Computed properties of CaCu2SiSe4 (I222)

CaCu2SiSe4 was derived from BaAu2SiSe4 (I222; itself a constructed crystal) by replacing Ba by Ca, then replacing Au by Cu.

PBEsol: plane-wave DFT (our DFT code), gave the structure
PET-OMat-S+D3(BJ): machine-learned potential, relaxed for itself
r2SCAN: meta-GGA DFT (our DFT code), relaxed for itself
PBEsol+D3(BJ): plane-wave DFT (GPAW), relaxed for itself

Computing times, on virtual CPUs of a shared AMD EPYC server
Method | k-points | One run
PBEsol (our DFT code) | 5×5×5 | 49 s on 1 CPU
PBEsol+D3(BJ) (GPAW) | 5×5×5 | not given
r2SCAN (our DFT code) | 5×5×5 | 36 s on 1 CPU
PET-OMat-S+D3(BJ) | n/a | under 1 s on 1 CPU
One run is the wall time to compute the 8-atom cell from scratch, at fixed geometry with those k-points, plus any analysis of its bands, orbitals and charges, which differs between methods.

The cell's proportions changed by 40% as it relaxed. A machine-learned potential finds that this structure, once disturbed, distorts and gains at least 9 meV per atom.

Property | Method and value
Band gap (eV) | PBEsol gives 0.00, r2SCAN gives 0.35, PBEsol+D3(BJ) gives 0.00
Formation energy (eV/atom) | PBEsol gives −0.650, PET-OMat-S+D3(BJ) gives −0.652, r2SCAN gives −0.775, PBEsol+D3(BJ) gives −0.631
Volume per atom (Å³) | PBEsol gives 21.07, PET-OMat-S+D3(BJ) gives 20.76, r2SCAN gives 22.12, PBEsol+D3(BJ) gives 19.94
Bulk modulus (GPa) | PET-OMat-S+D3(BJ) gives 49
Harmonic-mean electron mass (m_e) | r2SCAN gives 0.367
Harmonic-mean hole mass (m_e) | r2SCAN gives 0.33

It has no band gap in PBEsol.

At 0 K, PBEsol finds it unstable, with imaginary vibration at the zone centre (down to 33i cm⁻¹).

{"space_group": "I222 (No. 23)", "abc_angstrom": [6.523, 6.712, 7.7], "angles": [90, 90, 90], "sites": [["Si", "2c", 0, 0, 0.5], ["Se", "8k", 0.2975, 0.3019, 0.1701], ["Ca", "2a", 0, 0, 0], ["Cu", "4j", 0, 0.5, 0.1722]]}

Ca has 8 Se at 3.10 to 3.16 Å; Si has 4 Se at 2.29 Å.